Relaxed structures: Pm-3m SrZrO3(110) on P-4m2 AlInAs2(100) [zincblende (110)]

1 cell of SrZrO3(110) on 1 of AlInAs2(100), with [001] along [010]; the film is strained by +0.7% and +0.0% in the plane and −0.2% along its normal. The learned potential PET-MAD placed the film on the substrate, for up to three pairs of terminations. DFT then relaxed up to 6 Å on each side of the interface, with the rest of the substrate held and the rest of the film rigid, and the same atoms of each slab alone.

The strained slab of Pm-3m SrZrO3(110) alone (21 O, 7 Sr and 7 Zr atoms), relaxed in r2SCAN+rVV10:
35
Lattice="4.1398 0 0 0 5.8982 0 0 0 33.6" pbc="T T F"
O 2.085 3.696 7.171
O 0.015 5.849 7.886
Sr 0.015 2.514 8.019
Zr 2.085 5.388 8.08
O 2.085 1.467 9.24
O 2.085 4.505 9.834
Zr 2.085 2.619 10.913
O 0.015 2.74 10.945
Sr 0.015 5.452 11.099
O 2.084 1.177 12.418
O 2.084 4.126 12.418
Sr 0.015 2.651 13.879
O 0.015 5.6 13.879
Zr 2.084 5.6 13.879
O 2.084 1.177 15.339
O 2.084 4.126 15.339
O 0.015 2.651 16.799
Zr 2.084 2.651 16.799
Sr 0.015 5.6 16.799
O 2.084 1.177 18.26
O 2.084 4.126 18.26
Sr 0.015 2.651 19.72
O 0.015 5.6 19.72
Zr 2.084 5.6 19.72
O 2.084 1.177 21.18
O 2.084 4.126 21.18
Sr 0.015 5.439 22.491
O 0.015 2.75 22.648
Zr 2.085 2.618 22.69
O 2.088 4.514 23.764
O 2.085 1.486 24.368
Zr 2.086 5.389 25.52
Sr 0.014 2.526 25.581
O 0.017 5.851 25.714
O 2.087 3.697 26.435

The interface (6 Al, 12 As, 6 In, 21 O, 7 Sr and 7 Zr atoms), relaxed in r2SCAN+rVV10:
59
Lattice="4.1398 0 0 0 5.8982 0 0 0 57.6" pbc="T T F"
As 4.136 1.471 6.734
Al 2.066 2.555 7.477
In 0.002 0.035 8.966
As 2.07 4.321 9.145
As 0 1.577 11.132
Al 2.07 2.933 11.187
In 0 0 13.23
As 2.07 4.297 13.23
As 0 1.601 15.3
Al 2.07 2.949 15.3
In 0 0 17.369
As 2.07 4.297 17.369
As 0 1.601 19.439
Al 2.07 2.949 19.439
In 0 0 21.509
As 2.07 4.297 21.509
As 0 1.601 23.579
Al 2.07 2.949 23.579
In 0.001 5.89 25.639
As 2.071 4.287 25.658
As 0.001 1.603 27.706
Al 2.071 2.953 27.754
In 0.002 5.723 29.59
As 2.072 4.104 29.909
O 0.005 0.882 31.445
Zr 0.006 2.489 32.623
Sr 2.075 5.679 32.617
O 2.076 2.471 32.955
O 0.005 4.412 33.547
O 0.006 1.319 34.258
Zr 0.006 5.388 35.373
O 2.076 5.42 35.411
Sr 2.076 2.297 35.508
O 0.006 0.96 36.851
O 0.006 3.909 36.851
Zr 0.006 2.435 38.311
O 2.076 2.435 38.311
Sr 2.076 5.384 38.311
O 0.006 0.96 39.771
O 0.006 3.909 39.771
Sr 2.076 2.435 41.232
Zr 0.006 5.384 41.232
O 2.076 5.384 41.232
O 0.006 0.96 42.692
O 0.006 3.909 42.692
Zr 0.006 2.435 44.152
O 2.076 2.435 44.152
Sr 2.076 5.384 44.152
O 0.006 0.96 45.613
O 0.006 3.909 45.613
Sr 2.077 2.273 46.923
Zr 0.007 5.35 47.122
O 2.076 5.482 47.08
O 0.01 1.348 48.196
O 0.006 4.218 48.801
Zr 0.007 2.223 49.952
Sr 2.075 5.259 50.013
O 2.078 2.685 50.146
O 0.008 0.532 50.868
